Relaxed structures: Cmc21 ZrGeTe4(010) on I41/amd TiO2(112)

2 cells of ZrGeTe4(010) on 3 of TiO2(112), with [100] along [3-1-1]; the film is strained by +3.5% and −4.4% in the plane and +0.9% along its normal. The learned potential PET-MAD placed the film on the substrate, for up to three pairs of terminations. DFT then relaxed up to 6 Å on each side of the interface, with the rest of the substrate held and the rest of the film rigid, and the same atoms of each slab alone.

The interface (12 Ge, 96 O, 48 Te, 48 Ti and 12 Zr atoms), relaxed in r2SCAN+rVV10:
216
Lattice="5.3533 5.4594 0 -10.7065 5.4594 0 0 0 57.6" pbc="T T F"
O -0.078 2.22 6.855
O -6.616 4.95 6.856
O -1.263 4.95 6.856
O 4.09 4.95 6.856
O -5.431 7.679 6.855
O -0.078 7.679 6.855
Ti -1.125 1.005 7.842
Ti -5.57 3.733 7.841
Ti -0.217 3.733 7.841
Ti -6.478 6.464 7.842
Ti -1.125 6.464 7.842
Ti -5.57 9.193 7.841
O 0.067 0.151 8.835
O -1.406 2.88 8.836
O -5.286 5.611 8.835
O 0.067 5.611 8.835
O -6.759 8.339 8.836
O -1.406 8.339 8.836
O -4.019 3.515 9.098
O 1.334 3.515 9.098
O -8.027 6.245 9.097
O -2.674 6.245 9.097
O 2.68 6.245 9.097
O -4.019 8.975 9.098
Ti -2.759 2.453 10.124
Ti -9.287 5.182 10.121
Ti -3.934 5.182 10.121
Ti 1.419 5.182 10.121
Ti -8.112 7.912 10.124
Ti -2.759 7.912 10.124
O 1.326 1.464 11.089
O -8.019 4.193 11.091
O -2.665 4.193 11.091
O 2.688 4.193 11.091
O -4.028 6.923 11.089
O 1.326 6.923 11.089
O -1.363 2.121 11.474
O -5.33 4.851 11.473
O 0.023 4.851 11.473
O -6.716 7.58 11.474
O -1.363 7.58 11.474
O -5.33 10.311 11.473
Ti 0 1.102 12.435
Ti -6.692 3.832 12.435
Ti -1.338 3.832 12.435
Ti -5.353 6.561 12.435
Ti 0 6.562 12.435
Ti -6.692 9.291 12.435
O -5.353 2.831 13.408
O 0 2.831 13.408
O -6.692 5.561 13.408
O -1.338 5.561 13.408
O 4.015 5.561 13.408
O -5.353 8.291 13.408
O -2.677 3.52 13.796
O 2.677 3.52 13.796
O -9.368 6.25 13.796
O -4.015 6.25 13.796
O 1.338 6.249 13.796
O -2.677 8.979 13.796
Ti -4.015 2.519 14.768
Ti 1.338 2.519 14.768
Ti -8.03 5.249 14.768
Ti -2.677 5.249 14.768
Ti 2.677 5.249 14.768
Ti -4.015 7.979 14.768
O -2.677 1.519 15.741
O -4.015 4.249 15.741
O 1.338 4.249 15.741
O -8.03 6.979 15.741
O -2.677 6.979 15.741
O -4.015 9.708 15.741
O 0 2.208 16.128
O -6.692 4.937 16.128
O -1.338 4.937 16.128
O 4.015 4.937 16.128
O -5.353 7.667 16.128
O 0 7.667 16.128
Ti -1.338 1.207 17.101
Ti -5.353 3.937 17.101
Ti 0 3.937 17.101
Ti -6.692 6.667 17.101
Ti -1.338 6.667 17.101
Ti -5.353 9.396 17.101
O 0 0.207 18.074
O -1.338 2.937 18.074
O -5.353 5.666 18.074
O 0 5.666 18.074
O -6.692 8.396 18.074
O -1.338 8.396 18.074
O -4.015 3.625 18.461
O 1.338 3.625 18.461
O -8.03 6.355 18.461
O -2.677 6.355 18.461
O 2.677 6.355 18.461
O -4.015 9.084 18.461
Ti -2.677 2.625 19.434
Ti -9.368 5.354 19.434
Ti -4.015 5.354 19.434
Ti 1.338 5.354 19.434
Ti -8.03 8.084 19.434
Ti -2.677 8.084 19.434
O 1.303 1.617 20.384
O -8.011 4.339 20.41
O -2.649 4.344 20.398
O 2.701 4.342 20.405
O -4.038 7.066 20.406
O 1.318 7.075 20.405
O -1.344 2.271 20.782
O -5.346 4.988 20.79
O 0.018 4.999 20.784
O -6.711 7.719 20.786
O -1.344 7.73 20.794
O -5.35 10.46 20.784
Ti -1.264 4.015 21.739
Ti -5.431 6.736 21.747
Ti -0.063 1.285 21.752
Ti -6.633 4.017 21.768
Ti -0.05 6.76 21.758
Ti -6.632 9.479 21.753
O -5.368 2.941 22.818
O -0.024 2.94 22.807
O -6.681 5.667 22.806
O -1.306 5.665 22.781
O 4.046 5.669 22.808
O -5.366 8.39 22.766
O -2.64 3.587 23.01
O 2.728 3.586 23.037
O -9.365 6.341 22.967
O -4.071 6.31 23.046
O 1.314 6.319 23.027
O -2.642 9.046 23.043
Ti 1.527 2.757 24.043
Ti -8.262 5.464 24.036
Ti -2.835 5.479 24.012
Ti -3.849 8.183 24.021
Ti -3.803 2.759 24.056
Ti 2.488 5.483 24.055
O -4.097 9.747 24.907
O -2.76 1.544 25.035
O -3.87 4.28 25.048
O 1.433 4.274 25.031
O -8.191 6.979 25.045
O -2.645 7.008 24.95
Te -4.843 7.01 26.986
Te -7.284 4.158 27.102
Te -9.117 5.876 28.217
Te -6.519 8.679 28.31
Te -4.143 3.634 28.605
Te -1.497 6.353 28.597
Zr -6.341 5.84 29.246
Zr -3.66 8.559 29.205
Te -1.696 1.094 30.224
Te 0.97 3.822 30.226
Ge -2.53 4.705 30.419
Ge 0.138 7.438 30.391
Ge -7.915 7.439 31.061
Ge -5.219 10.171 31.055
Te -7.037 3.811 31.283
Te -4.35 6.555 31.283
Zr -0.988 3.088 32.304
Zr 1.685 5.822 32.294
Te -9.533 6.368 32.851
Te -6.856 9.097 32.851
Te -3.8 3.194 33.214
Te -1.123 5.924 33.214
Te -2.105 1.481 34.528
Te 0.571 4.211 34.528
Te -6.127 5.567 35.116
Te -3.45 8.296 35.116
Te -7.808 7.299 36.427
Te -5.131 10.029 36.427
Te -2.847 4.993 36.793
Te -0.17 7.723 36.793
Zr -7.686 4.446 37.34
Zr -5.01 7.176 37.34
Te -0.376 2.47 38.425
Te 2.301 5.199 38.425
Ge -3.898 3.348 38.596
Ge -1.221 6.078 38.596
Ge -9.244 6.091 39.245
Ge -6.567 8.821 39.245
Te -5.732 5.193 39.417
Te -3.056 7.922 39.417
Zr -2.333 1.72 40.5
Zr 0.344 4.45 40.5
Te -8.194 7.732 41.048
Te -5.518 10.462 41.048
Te -2.461 4.559 41.411
Te 0.215 7.289 41.411
Te -0.767 2.846 42.725
Te 1.91 5.576 42.725
Te -7.465 4.202 43.313
Te -4.789 6.932 43.313
Te -9.146 5.934 44.624
Te -6.47 8.664 44.624
Te -4.185 3.628 44.99
Te -1.509 6.358 44.99
Zr -6.348 5.811 45.537
Zr -3.672 8.541 45.537
Te -1.696 1.08 46.563
Te 0.981 3.809 46.563
Ge -2.552 4.697 46.772
Ge 0.125 7.426 46.772
Ge -7.899 7.431 47.421
Ge -5.222 10.16 47.421
Te -7.053 3.807 47.605
Te -4.377 6.537 47.605
Zr -1 3.092 48.631
Zr 1.677 5.822 48.631
Te -9.515 6.345 49.218
Te -6.838 9.075 49.218
Te -3.804 3.184 49.579
Te -1.128 5.914 49.579
Te -2.063 1.446 50.8
Te 0.614 4.176 50.8

The strained slab of Cmc21 ZrGeTe4(010) alone (12 Ge, 48 Te and 12 Zr atoms), relaxed in r2SCAN+rVV10:
72
Lattice="5.3533 5.4594 0 -10.7065 5.4594 0 0 0 38.4" pbc="T T F"
Te -7.41 4.165 7.296
Te -4.733 6.895 7.296
Te -9.146 5.891 8.508
Te -6.47 8.621 8.508
Te -4.169 3.615 8.898
Te -1.492 6.345 8.898
Zr -6.345 5.808 9.49
Zr -3.669 8.538 9.49
Te -1.703 1.081 10.499
Te 0.974 3.811 10.499
Ge -2.54 4.687 10.697
Ge 0.136 7.416 10.697
Ge -7.904 7.424 11.331
Ge -5.228 10.153 11.331
Te -7.044 3.8 11.555
Te -4.367 6.53 11.555
Zr -0.991 3.077 12.571
Zr 1.686 5.806 12.571
Te -9.532 6.351 13.125
Te -6.855 9.081 13.125
Te -3.799 3.178 13.488
Te -1.122 5.907 13.488
Te -2.105 1.465 14.802
Te 0.572 4.194 14.802
Te -6.126 5.551 15.39
Te -3.45 8.28 15.39
Te -7.807 7.282 16.701
Te -5.131 10.012 16.701
Te -2.846 4.976 17.066
Te -0.17 7.706 17.066
Zr -7.686 4.43 17.614
Zr -5.009 7.16 17.614
Te -0.375 2.454 18.698
Te 2.301 5.183 18.698
Ge -3.897 3.332 18.869
Ge -1.22 6.061 18.869
Ge -9.243 6.075 19.519
Ge -6.567 8.805 19.519
Te -5.732 5.176 19.691
Te -3.055 7.906 19.691
Zr -2.332 1.704 20.773
Zr 0.344 4.434 20.773
Te -8.194 7.716 21.322
Te -5.517 10.446 21.322
Te -2.461 4.543 21.685
Te 0.216 7.272 21.685
Te -0.766 2.83 22.998
Te 1.91 5.559 22.998
Te -7.465 4.186 23.587
Te -4.788 6.915 23.587
Te -9.146 5.918 24.898
Te -6.469 8.647 24.898
Te -4.185 3.612 25.263
Te -1.508 6.341 25.263
Zr -6.348 5.795 25.811
Zr -3.671 8.524 25.811
Te -1.695 1.063 26.837
Te 0.981 3.793 26.837
Ge -2.551 4.68 27.046
Ge 0.125 7.41 27.046
Ge -7.898 7.414 27.695
Ge -5.221 10.144 27.695
Te -7.053 3.791 27.879
Te -4.376 6.521 27.879
Zr -0.999 3.076 28.904
Zr 1.678 5.805 28.904
Te -9.514 6.329 29.491
Te -6.838 9.058 29.491
Te -3.804 3.168 29.852
Te -1.127 5.898 29.852
Te -2.062 1.429 31.074
Te 0.614 4.159 31.074
